Relaxed structures: Fe2Zn2OTe3

In Fe2Zn2OTe3, every Te atom was replaced by S or Se. Each began in the structure of Fe2Zn2OTe3, and the atoms and the lattice relaxed within its symmetry.

Fe2Zn2OTe3 (C222), spin-polarized, relaxed in r2SCAN (doubtful: it relaxed to a cell whose proportions differ from the given one's by over 8%):
{"group": "C222", "cell": {"a": 5.621, "b": 5.632, "c": 11.571}, "sites": [["Fe", "4k", 0.25, 0.25, 0.6454], ["O", "2a", 0, 0, 0], ["Te", "2d", 0, 0, 0.5], ["Te", "4j", 0, 0.5, 0.21], ["Zn", "4k", 0.25, 0.25, 0.064]]}

Fe2Zn2OTe3 (C222), spin-polarized, relaxed in HISS (doubtful: it relaxed to a cell whose proportions differ from the given one's by over 8%):
{"group": "C222", "cell": {"a": 5.733, "b": 5.737, "c": 11.533}, "sites": [["Fe", "4k", 0.25, 0.25, 0.6489], ["O", "2a", 0, 0, 0], ["Te", "2d", 0, 0, 0.5], ["Te", "4j", 0, 0.5, 0.2033], ["Zn", "4k", 0.25, 0.25, 0.061]]}

Fe2Zn2OTe3 (C222), spin-polarized, relaxed in HSE06 (doubtful: it relaxed to a cell whose proportions differ from the given one's by over 8%):
{"group": "C222", "cell": {"a": 5.729, "b": 5.738, "c": 11.567}, "sites": [["Fe", "4k", 0.25, 0.25, 0.6478], ["O", "2a", 0, 0, 0], ["Te", "2d", 0, 0, 0.5], ["Te", "4j", 0, 0.5, 0.2054], ["Zn", "4k", 0.25, 0.25, 0.0615]]}

Fe2Zn2OS3 (C222), spin-polarized, relaxed in HISS:
{"group": "C222", "cell": {"a": 5.181, "b": 5.188, "c": 10.539}, "sites": [["Fe", "4k", 0.25, 0.25, 0.6406], ["O", "2a", 0, 0, 0], ["S", "2d", 0, 0, 0.5], ["S", "4j", 0, 0.5, 0.2194], ["Zn", "4k", 0.25, 0.25, 0.0869]]}

Fe2Zn2OS3 (C222), spin-polarized, relaxed in HSE06:
{"group": "C222", "cell": {"a": 5.18, "b": 5.19, "c": 10.582}, "sites": [["Fe", "4k", 0.25, 0.25, 0.6391], ["O", "2a", 0, 0, 0], ["S", "2d", 0, 0, 0.5], ["S", "4j", 0, 0.5, 0.2222], ["Zn", "4k", 0.25, 0.25, 0.0883]]}

Fe2Zn2OSe3 (C222), spin-polarized, relaxed in r2SCAN:
{"group": "C222", "cell": {"a": 5.307, "b": 5.32, "c": 10.906}, "sites": [["Fe", "4k", 0.25, 0.25, 0.6406], ["O", "2a", 0, 0, 0], ["Se", "2d", 0, 0, 0.5], ["Se", "4j", 0, 0.5, 0.2186], ["Zn", "4k", 0.25, 0.25, 0.079]]}

Fe2Zn2OSe3 (C222), spin-polarized, relaxed in HISS:
{"group": "C222", "cell": {"a": 5.395, "b": 5.402, "c": 10.898}, "sites": [["Fe", "4k", 0.25, 0.25, 0.6444], ["O", "2a", 0, 0, 0], ["Se", "2d", 0, 0, 0.5], ["Se", "4j", 0, 0.5, 0.2122], ["Zn", "4k", 0.25, 0.25, 0.0759]]}

Fe2Zn2OSe3 (C222), spin-polarized, relaxed in HSE06:
{"group": "C222", "cell": {"a": 5.398, "b": 5.407, "c": 10.946}, "sites": [["Fe", "4k", 0.25, 0.25, 0.6431], ["O", "2a", 0, 0, 0], ["Se", "2d", 0, 0, 0.5], ["Se", "4j", 0, 0.5, 0.2147], ["Zn", "4k", 0.25, 0.25, 0.077]]}

Fe2Zn2OSe3 (C222), held on the lattice of Fe2Zn2OTe3, spin-polarized, relaxed in PBEsol:
{"group": "C222", "cell": {"a": 5.314, "b": 5.33, "c": 11.919}, "sites": [["Fe", "4k", 0.25, 0.25, 0.6354], ["O", "2a", 0, 0, 0], ["Se", "2d", 0, 0, 0.5], ["Se", "4j", 0, 0.5, 0.2334], ["Zn", "4k", 0.25, 0.25, 0.0864]]}

Fe2Zn2OSe3 (C222), held on the lattice of Fe2Zn2OTe3, spin-polarized, relaxed in HISS (doubtful: it relaxed to a cell whose proportions differ from the given one's by over 8%):
{"group": "C222", "cell": {"a": 5.732, "b": 5.737, "c": 11.534}, "sites": [["Fe", "4k", 0.25, 0.25, 0.6441], ["O", "2a", 0, 0, 0], ["Se", "2d", 0, 0, 0.5], ["Se", "4j", 0, 0.5, 0.2129], ["Zn", "4k", 0.25, 0.25, 0.0801]]}

Fe2Zn2OSe3 (C222), held on the lattice of Fe2Zn2OTe3, spin-polarized, relaxed in HSE06 (doubtful: it relaxed to a cell whose proportions differ from the given one's by over 8%):
{"group": "C222", "cell": {"a": 5.729, "b": 5.737, "c": 11.567}, "sites": [["Fe", "4k", 0.25, 0.25, 0.6427], ["O", "2a", 0, 0, 0], ["Se", "2d", 0, 0, 0.5], ["Se", "4j", 0, 0.5, 0.2157], ["Zn", "4k", 0.25, 0.25, 0.0814]]}
